Relaxed structures: amorphous SiO2/HfO2 with an oxide layer of 75% Tb and 25% Po

Each slab has the added oxide between SiO2 below and HfO2 above. Learned potentials melted, quenched and relaxed it. DFT then relaxed only its middle, for up to 12 steps.

A slab (Hf24O109Po2Si24Tb6), relaxed in r2SCAN:
165
Lattice="10.5 0 0 0 10.5 0 0 0 30" pbc="T T F"
O 9.397 2.346 5.491
O 0.727 4.237 5.524
O 8.346 4.826 5.498
Si 9.644 3.925 5.893
O 1.41 1.772 5.96
O 10.32 10.194 5.982
O 6.551 6.678 6.104
O 3.377 3.662 6.168
Si 10.37 1.303 6.277
Si 1.814 3.294 6.371
O 2.364 9.515 6.486
Si 7.235 5.285 6.614
O 4.699 8.564 6.71
O 6.019 4.172 6.759
Si 0.819 9.331 6.936
O 4.219 6.012 7.029
Si 5.361 7.169 7.096
Si 4.443 4.417 7.152
O 0.429 7.787 7.265
O 9.6 4.135 7.48
Si 3.451 9.07 7.614
O 9.992 1.498 7.858
O 1.483 3.366 7.969
O 7.773 5.666 8.124
O 0.869 9.965 8.437
O 2.749 7.837 8.452
Si 0.24 4.218 8.598
Si 1.226 7.245 8.613
O 5.928 7.349 8.624
O 4.053 10.207 8.617
O 4.112 3.984 8.677
O 0.948 5.666 8.71
Si 10.428 0.563 9.112
O 6.392 0.608 9.363
Si 7.133 6.544 9.389
Si 4.876 0.252 9.821
O 9.022 0.371 9.845
O 0.679 7.734 10.048
Si 3.946 3.225 10.131
O 10.401 3.651 10.068
O 0.919 1.255 10.214
O 4.125 1.629 10.184
Si 7.595 0.909 10.399
O 6.924 5.272 10.376
O 7.766 7.731 10.353
O 7.485 2.511 10.762
O 2.45 3.47 10.761
Si 0.997 2.731 10.86
O 4.809 9.535 10.859
O 5.09 3.715 11.196
Si 6.727 3.919 11.225
O 7.417 10.34 11.597
Si 7.704 8.712 11.73
Tb 0.321 7.326 12.094
Si 4.853 8.941 12.35
O 0.564 2.612 12.434
O 9.106 8.569 12.482
O 3.821 7.706 12.579
O 6.344 8.292 12.565
O 9.847 5.552 12.743
O 7.109 4.209 12.756
O 4.409 10.193 13.24
O 1.724 10.428 13.409
O 1.846 6.332 13.499
Po 10.47 0.886 13.62
O 3.339 2.075 13.806
Si 3.377 6.724 13.82
Si 3.227 0.489 14.045
Tb 1.164 4.276 14.046
O 4.284 5.373 13.981
Tb 5.308 3.134 14.129
Hf 8.366 5.241 14.072
O 6.782 1.556 14.173
O 7.711 7.001 14.864
O 9.78 4.331 14.998
O 0.551 1.974 15.099
O 3.647 7.487 15.242
O 8.405 10.261 15.162
O 6.834 4.434 15.356
Si 7.446 1.075 15.533
O 3.365 10.425 15.524
Tb 5.657 6.362 15.578
O 5.157 2.461 16.239
O 9.804 7.648 16.247
Hf 7.973 8.582 16.173
O 8.273 2.275 16.266
O 1.722 4.388 16.254
O 5.978 8.365 16.425
O 6.547 0.486 16.812
Hf 3.743 8.945 16.823
Tb 10.198 3.275 16.897
O 1.73 8.696 17.081
Si 5.186 1.287 17.416
Hf 6.848 3.68 17.363
O 5.457 5.237 17.422
Si 0.176 8.412 17.372
O 8.629 4.698 17.569
O 9.62 9.703 17.631
O 4.245 0.082 17.95
Po 2.455 5.062 18.018
O 4.25 7.678 18.532
O 5.324 2.426 18.601
O 0.243 1.899 18.686
O 0.123 7.441 18.716
O 7.909 2.101 18.811
O 2.614 3.269 18.803
O 0.575 4.752 18.822
O 7.58 7.263 18.81
Hf 9.268 0.663 19.094
Hf 9.162 5.867 19.231
Hf 5.588 6.249 19.234
O 7.019 4.683 19.506
O 4.267 4.933 19.987
O 1.947 9.758 20.067
O 6.184 9.766 20.164
Hf 4.16 3.003 20.323
Hf 0.633 3.051 20.316
O 9.302 9.623 20.35
Tb 4.012 9.003 20.39
Hf 7.7 3.114 20.54
O 9.423 4.308 20.517
Hf 7.558 8.519 20.531
Hf 0.739 8.375 20.551
O 9.461 1.824 20.918
O 2.378 2.195 20.99
O 5.913 2.235 21.046
O 9.32 7.046 20.957
O 5.904 7.199 20.976
O 2.311 7.256 20.979
O 0.624 3.168 22.614
O 4.13 3.164 22.612
O 7.63 3.165 22.613
O 0.622 8.419 22.627
O 4.129 8.415 22.624
O 7.63 8.418 22.625
O 0.631 0.639 22.813
O 4.131 0.637 22.81
O 7.632 0.637 22.813
O 0.632 5.892 22.82
O 4.132 5.89 22.816
O 7.633 5.891 22.817
Hf 2.381 1.753 23.095
Hf 5.883 1.752 23.095
Hf 9.381 1.755 23.098
Hf 2.381 7.005 23.109
Hf 5.883 7.004 23.109
Hf 9.381 7.008 23.113
Hf 0.632 4.416 24.201
Hf 4.132 4.415 24.198
Hf 7.633 4.415 24.201
Hf 0.63 9.672 24.208
Hf 4.131 9.671 24.204
Hf 7.631 9.67 24.207
O 2.382 0.318 24.626
O 5.88 0.317 24.627
O 9.382 0.319 24.629
O 2.38 3.122 24.566
O 5.881 3.121 24.567
O 9.38 3.122 24.573
O 2.385 5.563 24.632
O 5.882 5.561 24.631
O 9.383 5.563 24.633
O 2.378 8.376 24.579
O 5.88 8.375 24.581
O 9.379 8.376 24.587

A slab (Hf24O109Po2Si24Tb6), relaxed in r2SCAN:
165
Lattice="10.5 0 0 0 10.5 0 0 0 29" pbc="T T F"
O 9.19 0.723 5.088
O 6.332 1.3 5.067
O 3.861 0.31 5.231
O 1.359 10.039 5.314
O 3.289 8.157 5.494
O 3.444 5.372 5.647
Si 7.74 1.018 5.841
Si 4.929 1.329 5.921
Si 2.856 9.693 5.876
Si 10.483 0.13 5.959
O 4.402 2.863 6.001
Si 3.821 6.833 6.273
O 5.456 6.79 6.29
O 1.947 3.514 6.646
Si 3.469 4.04 6.596
O 7.414 4.981 6.56
O 7.447 10.14 6.623
O 8.003 7.577 6.656
O 0.426 1.409 6.829
O 7.867 2.301 6.828
O 9.841 3.925 6.794
O 9.927 9.384 6.832
Si 6.879 6.454 6.985
Si 0.567 2.962 7.22
Si 8.284 3.799 7.256
Si 8.409 9.022 7.261
O 5.157 0.792 7.455
O 3.045 9.826 7.507
O 3.082 6.84 7.751
O 3.98 4.497 8.101
O 5.314 8.679 8.275
Si 4.472 10.071 8.28
O 6.716 6.516 8.604
O 0.556 2.949 8.838
O 8.104 3.951 8.848
O 8.279 9.181 8.853
Si 2.78 7.03 9.327
Si 5.656 7.499 9.346
O 3.196 2.496 9.412
Si 4.214 3.766 9.627
O 2.121 8.469 9.73
O 5.778 3.27 9.773
O 4.019 10.322 9.81
Si 1.649 2.288 9.857
O 1.847 5.827 9.867
O 1.486 0.676 10.017
O 4.29 6.974 9.996
Si 7.336 3.461 10.143
Si 7.788 9.082 10.372
Si 2.516 9.937 10.36
O 8.188 2.15 10.549
O 6.561 7.994 10.611
O 10.108 5.109 10.838
O 3.86 4.511 11.005
O 7.108 10.417 10.963
Si 1.214 4.913 11.061
O 1.398 3.25 11.161
O 8.96 8.549 11.328
O 7.635 4.493 11.395
Si 7.895 1.13 11.757
O 2.553 9.815 11.948
Si 9.124 4.811 12.056
O 9.271 0.447 12.309
O 1.469 5.408 12.579
Si 9.202 9.37 12.757
O 7.014 1.795 12.9
Tb 6.778 7.12 12.929
O 9.585 3.623 13.102
O 8.79 6.04 13.064
Po 3.733 4.911 13.331
O 5.831 4.992 13.387
O 0.037 8.708 13.352
O 5.017 8.481 13.454
O 7.824 9.126 13.58
O 3.102 3.082 13.662
Hf 1.936 9.612 13.776
Tb 0.898 2.885 14.05
Tb 7.424 3.646 14.098
Po 5.658 10.25 14.15
O 0.689 0.589 14.305
Tb 0.409 6.575 14.278
O 2.277 7.771 14.456
O 3.604 0.09 14.643
O 6.588 7.25 15.067
O 1.093 4.679 15.306
O 3.865 5.302 15.595
O 9.107 1.913 15.677
O 6.529 2.535 15.73
Tb 4.26 7.653 15.655
O 9.304 6.726 15.754
O 7.298 5.063 16.094
Si 7.699 6.634 16.053
O 5.515 9.73 16.11
Hf 0.1 0.559 16.341
O 1.834 1.503 16.297
Si 7.777 2.029 16.637
Hf 3.519 0.469 16.821
O 0.146 9.158 16.794
O 2.959 9.036 16.878
Tb 5.433 4.234 17.084
Hf 2.076 5.02 17.078
O 7.451 0.656 17.41
O 7.776 7.663 17.36
O 4.453 2.216 17.53
O 1.299 6.797 17.476
O 5.155 7.427 17.637
Hf 9.82 7.44 17.826
O 8.046 3.048 17.899
O 1.235 3.61 18.103
O 3.735 5.154 18.248
Hf 6.454 9.058 18.237
O 10.134 0.994 18.28
O 2.218 0.306 18.623
Hf 1.878 8.761 18.592
O 4.875 10.326 18.627
O 9.307 5.696 18.697
O 6.335 5.048 19.074
Hf 8.353 1.122 19.314
Hf 1.151 2.067 19.252
O 7.954 9.763 19.349
Hf 4.737 1.588 19.448
Hf 8.186 4.389 19.443
Hf 4.784 6.527 19.391
O 0.068 8.335 19.402
O 3.136 7.804 19.786
O 6.575 2.307 19.873
O 3.034 2.523 19.948
O 6.22 7.904 19.884
O 9.75 2.776 19.963
O 1.229 1.267 21.536
O 4.726 1.268 21.538
O 8.228 1.267 21.537
O 1.23 6.518 21.541
O 4.727 6.517 21.541
O 8.225 6.519 21.541
O 1.227 3.789 21.729
O 4.728 3.79 21.734
O 8.228 3.79 21.732
O 1.227 9.039 21.732
O 4.73 9.042 21.73
O 8.226 9.039 21.735
Hf 2.977 2.671 22.022
Hf 6.477 2.672 22.022
Hf 9.977 2.671 22.021
Hf 2.978 7.922 22.025
Hf 6.476 7.92 22.027
Hf 9.977 7.921 22.026
Hf 1.228 0.006 23.118
Hf 4.729 0.006 23.119
Hf 8.228 0.005 23.12
Hf 1.228 5.255 23.119
Hf 4.727 5.255 23.123
Hf 8.227 5.255 23.12
O 2.976 1.295 23.494
O 6.478 1.29 23.489
O 9.977 1.291 23.49
O 2.975 4.104 23.548
O 9.978 4.102 23.549
O 2.977 6.546 23.497
O 6.474 6.541 23.497
O 9.978 6.542 23.495
O 2.979 9.356 23.547
O 6.478 4.1 23.551
O 6.477 9.35 23.556
O 9.978 9.352 23.552

A slab (Hf24O109Po2Si24Tb6), relaxed in r2SCAN:
165
Lattice="10.5 0 0 0 10.5 0 0 0 29" pbc="T T F"
O 3.067 4.83 5.207
O 5.625 4.54 5.327
O 4.667 7.1 5.275
O 2.52 8.545 5.402
O 5.421 1.825 5.588
O 1.335 2.779 5.617
Si 4.436 5.567 5.721
O 0.04 7.7 5.737
O 4.965 9.688 5.72
O 0.708 10.421 5.659
O 9.241 5.176 5.847
Si 4.02 8.399 6.011
O 3.071 0.876 6.108
O 7.597 3.036 6.086
Si 1.106 8.886 6.119
Si 1.522 1.25 6.222
Si 5.995 3.208 6.192
Si 2.011 4.146 6.249
Si 4.64 0.647 6.353
Si 10.241 6.297 6.515
O 1.077 5.396 6.703
Si 8.636 4.002 6.817
O 4.352 5.691 7.342
O 9.753 3.099 7.558
O 2.792 3.655 7.602
O 3.855 8.33 7.641
O 5.402 3.393 7.716
O 1.316 8.785 7.746
O 1.115 1.322 7.767
O 5.012 0.699 7.937
O 9.558 6.74 7.934
O 7.817 4.798 7.973
Si 4.153 4.334 8.201
Si 10.461 2.067 8.575
Si 2.661 8.774 8.663
Si 8.626 5.834 8.903
O 9.419 0.957 9.136
O 5.811 9.12 9.425
O 3.292 10.067 9.435
Si 4.878 10.465 9.368
O 7.478 6.854 9.463
O 4.189 4.082 9.749
O 0.531 3.001 9.797
O 2.257 7.82 9.912
O 9.403 5.083 10.079
Si 6.972 8.227 10.138
O 8.265 9.216 10.171
Si 8.963 0.134 10.451
O 1.471 5.456 10.492
O 5.324 0.963 10.589
Si 0.269 4.382 10.642
O 4.026 6.248 10.931
Si 2.458 6.647 10.989
O 7.891 1.095 11.246
Si 4.361 4.683 11.217
O 10.289 10.32 11.333
O 6.401 7.786 11.589
Si 6.357 0.976 11.865
O 5.719 4.403 12.007
O 3.237 3.988 12.189
O 10.452 4.048 12.175
O 2.287 6.94 12.596
O 6.114 10.104 12.659
Si 0.023 0.123 12.909
O 6.372 2.165 12.961
Tb 8.456 3.323 12.954
Si 5.963 8.524 12.956
O 9.825 1.534 13.298
O 1.574 0.459 13.403
O 4.35 8.386 13.399
Po 1.79 2.717 13.493
O 3.725 1.794 13.6
Hf 4.783 3.572 13.707
Si 3.459 7.015 13.782
O 8.168 5.464 13.884
O 4.541 5.828 14.021
O 10.052 9.491 13.97
O 6.858 8.024 14.168
Po 9.713 6.631 14.515
Tb 3.657 0.015 14.875
O 2.926 3.799 14.852
O 8.477 2.982 15.05
O 2.586 7.294 15.109
O 0.024 4.941 15.241
O 5.755 0.34 15.401
O 5.894 3.607 15.357
Tb 6.442 5.969 15.408
Hf 10.478 0.33 15.604
O 0.723 2.267 15.604
O 8.459 0.401 15.7
O 1.708 9.621 15.79
Hf 7.024 1.842 15.942
O 8.44 7.179 16.041
Tb 7.051 9.196 16.115
O 5.317 7.732 16.327
Si 1.875 8.104 16.346
Hf 9.74 3.604 16.521
O 0.384 7.487 16.542
O 3.353 1.092 16.786
Tb 2.546 3.1 16.94
O 7.961 2.844 17.482
O 10.397 0.243 17.552
O 2.832 8.087 17.643
O 6.556 5.942 17.724
O 3.67 5.25 17.796
O 9.558 5.256 17.773
O 6.744 0.583 17.892
Hf 4.597 7.119 18.025
Hf 9.38 7.29 18.027
O 0.542 3.256 18.108
O 7.875 8.621 18.274
Tb 3.598 0.441 18.897
O 3.271 2.671 19
O 0.069 8.363 19.145
O 5.069 8.849 19.059
Hf 7.23 2.154 19.259
O 5.817 3.564 19.35
Hf 10.457 10.267 19.437
Hf 10.383 4.52 19.525
Hf 7.032 5.173 19.458
Hf 6.742 9.739 19.503
Hf 3.693 4.444 19.598
O 8.552 3.574 19.86
O 1.75 5.3 19.917
O 8.833 6.202 19.933
O 1.679 0.556 19.965
O 8.58 0.615 19.983
O 5.545 0.888 20.04
O 5.2 6.061 19.986
O -0.001 4.74 21.66
O 3.496 4.738 21.661
O 6.996 4.739 21.66
O 3.496 9.989 21.659
O 6.998 9.989 21.657
O 10.498 9.99 21.658
O -0.001 2.017 21.853
O 3.498 2.016 21.854
O 6.997 2.016 21.852
O 3.498 7.265 21.856
O 6.999 7.266 21.852
O 10.499 7.267 21.854
Hf 1.748 0.903 22.143
Hf 5.247 0.903 22.142
Hf 8.748 0.904 22.141
Hf 1.747 6.152 22.145
Hf 5.248 6.152 22.145
Hf 8.748 6.153 22.144
Hf 3.498 3.488 23.244
Hf 6.998 3.488 23.243
Hf 10.499 3.488 23.242
Hf 3.499 8.739 23.244
Hf 6.999 8.739 23.24
Hf 10.498 8.74 23.243
O 1.745 4.783 23.62
O 5.247 4.784 23.619
O 8.748 4.782 23.616
O 1.746 10.034 23.617
O 5.249 10.034 23.616
O 8.746 10.033 23.614
O 1.749 2.341 23.667
O 5.248 2.343 23.667
O 8.747 2.341 23.666
O 1.748 7.592 23.669
O 5.249 7.594 23.666
O 8.748 7.592 23.668

A slab (Hf24O109Po2Si24Tb6), relaxed in r2SCAN:
165
Lattice="10.5 0 0 0 10.5 0 0 0 29" pbc="T T F"
O 4.816 9.271 5.1
O 5.303 1.534 5.226
O 2.946 6.941 5.323
O 7.318 10.379 5.311
O 1.127 8.597 5.414
O 5.71 4.229 5.527
Si 5.718 0.02 5.673
O 1.994 0.681 5.743
O 5.503 6.865 5.808
Si 4.252 7.87 5.816
O 0.053 6.23 5.89
O 7.854 5.862 6.026
Si 1.434 7.113 6.009
O 9.991 10.393 6.017
Si 5.011 2.874 6.108
O 3.381 3.003 6.074
O 0.699 2.908 6.183
Si 1.025 9.971 6.242
Si 8.499 0.38 6.323
O 8.59 2.023 6.301
Si 6.28 5.552 6.314
Si 2.096 2.129 6.499
Si 9.253 5.872 6.858
Si 9.8 2.844 7.03
O 5.594 0.103 7.296
O 3.852 8.416 7.282
O 9.397 4.352 7.396
O 1.685 7.072 7.628
O 5.571 2.79 7.652
O 1.512 9.627 7.772
O 8.112 10.235 7.766
O 6.005 5.307 7.915
O 2.183 1.842 8.104
O 9.069 6.907 8.121
Si 2.499 8.381 8.164
O 10.091 1.973 8.367
Si 6.66 10.375 8.478
Si 5.738 3.947 8.791
Si 1.021 2.051 9.182
O 6.173 8.99 9.176
O 6.769 1.02 9.592
O 4.314 4.079 9.591
O 6.981 3.63 9.742
Si 9.239 6.906 9.752
O 2.721 8.158 9.756
O 1.581 3.401 9.926
O 10.067 8.269 10.193
O 10.026 5.651 10.313
O 0.797 1.016 10.389
O 7.772 7.039 10.47
Si 7.289 2.246 10.553
Si 3.146 3.472 10.573
O 8.911 2.244 10.779
Po 6.066 8.081 10.927
O 3.589 2.147 11.314
Si 10.111 1.385 11.449
Si 2.873 8.437 11.367
O 4.118 9.441 11.474
O 2.709 4.678 11.597
Si 10.301 8.889 11.651
O 9.552 10.379 11.708
O 6.51 2.129 11.907
Tb 0.084 4.581 12.031
O 1.427 8.93 11.994
O 6.81 9.536 12.014
O 3.337 7.089 12.25
Tb 4.921 0.871 12.508
O 0.142 2.325 12.646
Si 2.912 5.627 12.893
O 9.56 8.257 12.93
O 8.762 4.742 13.113
O 1.463 5.688 13.587
Hf 8.172 9.76 13.584
O 3.957 4.831 13.929
O 9.792 0.131 14.249
O 7.04 0.865 14.181
O 4.588 9.647 14.309
O 4.281 2.043 14.457
O 1.923 0.619 14.624
Si 8.517 4.727 14.675
Tb 0.744 9.118 14.841
Tb 0.215 1.999 14.906
Si 3.664 3.489 14.888
O 7.164 8.705 14.937
O 2.093 3.418 15.235
O 7.226 3.79 15.214
O 8.017 6.126 15.332
O 0.053 7.092 15.342
Si 5.583 8.786 15.33
O 9.899 4.166 15.387
Hf 3.543 0.314 15.671
O 5.031 7.331 15.67
Po 7.014 1.815 15.956
Tb 1.088 5.38 15.97
O 4.431 3.803 16.309
O 8.927 1.583 16.354
Tb 5.996 5.569 16.406
O 9.659 9.252 16.439
O 2.306 9.488 16.53
O 5.434 9.871 16.574
Hf 9.065 7.326 16.725
O 3.759 1.117 17.648
O 7.468 6.297 17.788
O 0.065 6.385 17.766
O 0.491 1.125 17.9
O 7.313 0.625 18.12
Hf 9.296 10.372 18.116
O 4.14 5.602 18.167
Hf 3.995 3.589 18.298
Hf 2.078 10.328 18.465
O 8.673 8.45 18.63
Hf 5.343 10.23 18.628
O 5.942 3.204 18.686
O 2.046 3.471 18.8
O 0.571 9.14 18.976
O 3.575 9.092 19.036
O 5.91 8.431 19.192
O 9.165 3.219 19.291
Hf 7.481 2.194 19.621
Hf 0.494 2.395 19.568
Hf 7.434 7.122 19.596
Hf 4.108 7.155 19.575
Hf 0.368 7.252 19.572
O 9.2 0.784 20.016
O 2.188 6.521 19.998
O 5.81 0.867 20.136
O 1.978 0.951 20.094
O 5.731 6.099 20.165
O 9.216 6.271 20.163
O 0.454 2.171 21.735
O 3.954 2.175 21.729
O 7.45 2.172 21.73
O 0.451 7.421 21.739
O 3.956 7.425 21.736
O 7.452 7.421 21.739
O 0.455 4.894 21.93
O 3.949 4.898 21.931
O 7.45 4.897 21.93
O 0.451 10.145 21.926
O 3.95 10.15 21.934
O 7.453 10.144 21.929
Hf 2.2 0.761 22.216
Hf 5.703 0.759 22.217
Hf 9.201 0.76 22.216
Hf 2.201 6.01 22.224
Hf 5.7 6.012 22.224
Hf 9.204 6.011 22.221
Hf 0.452 3.425 23.317
Hf 3.951 3.422 23.316
Hf 7.45 3.424 23.314
Hf 0.452 8.677 23.318
Hf 3.951 8.675 23.321
Hf 7.452 8.673 23.321
O 2.209 2.129 23.689
O 5.703 2.129 23.688
O 9.194 2.132 23.686
O 2.2 4.569 23.749
O 5.697 4.569 23.745
O 9.203 4.571 23.741
O 2.208 7.382 23.693
O 5.702 7.378 23.698
O 9.203 7.381 23.694
O 2.197 9.822 23.743
O 5.703 9.819 23.742
O 9.202 9.823 23.742

A slab (Hf24O109Po2Si24Tb6), relaxed in r2SCAN:
165
Lattice="10.5 0 0 0 10.5 0 0 0 29" pbc="T T F"
O 3.835 1.949 5.204
O 5.42 7.312 5.203
O 4.566 9.791 5.286
O 7.179 9.641 5.364
O 4.214 4.76 5.451
O 2.009 0.063 5.638
O 2.869 7.014 5.742
O 0.617 8.298 5.695
O 9.753 10.49 5.696
Si 3.579 0.453 5.847
O 0.619 5.64 5.83
Si 5.799 8.831 5.769
Si 4.319 6.324 5.946
O 7.817 1.751 6.053
Si 3.627 3.347 6.05
Si 8.202 0.136 6.176
O 2.006 3.444 6.228
Si 0.658 9.84 6.192
O 9.778 3.491 6.338
Si 1.352 7.005 6.29
Si 0.667 4.243 6.66
Si 8.435 2.931 7.038
O 3.978 0.544 7.425
O 4.425 3.103 7.446
O 5.976 8.555 7.362
O 4.625 6.351 7.549
O 7.401 4.099 7.561
O 0.725 9.852 7.801
O 8.092 10.269 7.771
O 1.272 7.04 7.924
Si 4.677 1.736 8.284
O 0.771 4.534 8.259
O 8.822 2.155 8.405
Si 5.634 7.336 8.375
O 6.238 1.427 8.608
Si 7.788 0.97 8.819
O 6.863 6.361 8.825
Si 7.242 4.808 9.04
Si 1.251 5.872 9.035
Si 1.272 9.873 9.321
O 2.79 9.319 9.478
O 3.8 1.895 9.645
O 1.299 0.955 9.696
O 4.967 7.869 9.729
O 6.157 3.864 9.807
O 2.652 5.766 9.859
O 8.515 4.929 10.035
O 0.227 6.188 10.201
O 8.132 0.595 10.317
O 0.333 9.046 10.368
Si 2.396 1.881 10.453
O 1.844 3.431 10.501
Si 4.001 8.908 10.493
O 4.938 10.207 10.834
Si 2.684 4.722 11.117
Si 9.439 5.765 11.073
Si 5.62 3.633 11.312
O 4.239 4.449 11.424
O 9.052 7.282 11.588
Si 10.102 8.537 11.75
O 5.359 2.129 11.844
Si 8.414 0.575 11.904
O 3.382 8.336 11.874
O 2.341 1.54 12.017
Si 5.429 0.524 12.155
O 6.689 4.371 12.27
O 9.228 9.751 12.282
O 9.766 4.907 12.373
O 9.199 1.827 12.53
O 1.999 4.945 12.549
O 6.975 0.315 12.59
Tb 0.628 3.061 12.714
O 0.692 8.316 12.975
Po 2.335 9.728 13.148
O 4.593 0 13.439
Si 6.773 4.363 13.894
Po 3.76 5.814 14.267
O 5.197 4.284 14.44
O 7.593 5.609 14.43
O 0.415 0.395 14.457
O 7.284 2.991 14.541
Tb 9.672 5.545 14.605
O 10.292 3.497 14.671
O 2.668 8.673 14.846
Tb 9.051 1.694 14.903
O 4.946 7.143 15.184
O 2.72 4.654 15.508
Tb 0.299 9.057 15.49
Tb 5.086 9.281 15.475
Tb 5.346 2.169 15.556
O 9.148 7.608 15.556
O 7.023 0.627 15.707
O 3.808 0.601 15.845
O 9.225 5.509 17.144
O 9.316 9.734 17.117
O 9.026 2.279 17.216
Hf 8.062 7.419 17.245
O 3.936 2.636 17.286
O 6.631 9.062 17.262
O 1.434 2.319 17.432
O 1.357 6.042 17.429
O 3.965 9.121 17.439
O 1.437 9.34 17.41
Hf 2.768 0.698 17.532
O 6.503 2.496 17.468
O 6.747 5.808 17.466
O 3.875 5.973 17.532
Hf 7.784 0.506 17.622
Hf 2.664 4.242 17.621
Hf 7.926 4.052 17.824
Hf 2.708 7.594 17.984
O 9.385 7.616 18.731
Hf 0.019 2.289 18.89
Hf 10.487 5.818 18.874
Hf 10.489 9.471 18.923
O 4.129 0.66 18.993
Hf 5.147 2.465 18.995
Hf 5.316 5.9 18.972
Hf 5.352 9.241 18.959
O 9.312 0.638 19.189
O 9.339 4.026 19.213
O 4.069 4.168 19.22
O 6.619 0.481 19.305
O 1.357 4.157 19.297
O 1.361 0.575 19.363
O 6.63 4.116 19.426
O 1.314 7.638 19.449
O 4.092 7.607 19.43
O 6.636 7.599 19.393
O 0.22 2.345 21.064
O 5.465 2.361 21.062
O 0.224 5.848 21.065
O 5.469 5.851 21.062
O 5.467 9.348 21.055
O 0.217 9.354 21.058
O 2.744 2.355 21.262
O 7.994 2.354 21.257
O 7.999 5.849 21.252
O 2.747 5.852 21.258
O 7.991 9.35 21.261
O 2.744 9.353 21.25
Hf 1.629 0.602 21.544
Hf 6.881 0.603 21.544
Hf 1.631 4.103 21.549
Hf 6.878 4.103 21.547
Hf 1.631 7.603 21.542
Hf 6.88 7.598 21.543
Hf 9.465 2.35 22.646
Hf 4.215 2.354 22.648
Hf 9.464 5.848 22.645
Hf 4.216 5.853 22.648
Hf 9.467 9.349 22.643
Hf 4.215 9.352 22.638
O 0.258 0.598 23.017
O 5.507 0.604 23.01
O 0.258 4.098 23.019
O 5.509 4.105 23.022
O 0.258 7.605 23.012
O 5.509 7.603 23.015
O 3.068 0.601 23.069
O 8.318 0.603 23.071
O 3.067 4.106 23.079
O 8.317 4.103 23.073
O 3.068 7.606 23.069
O 8.318 7.595 23.071
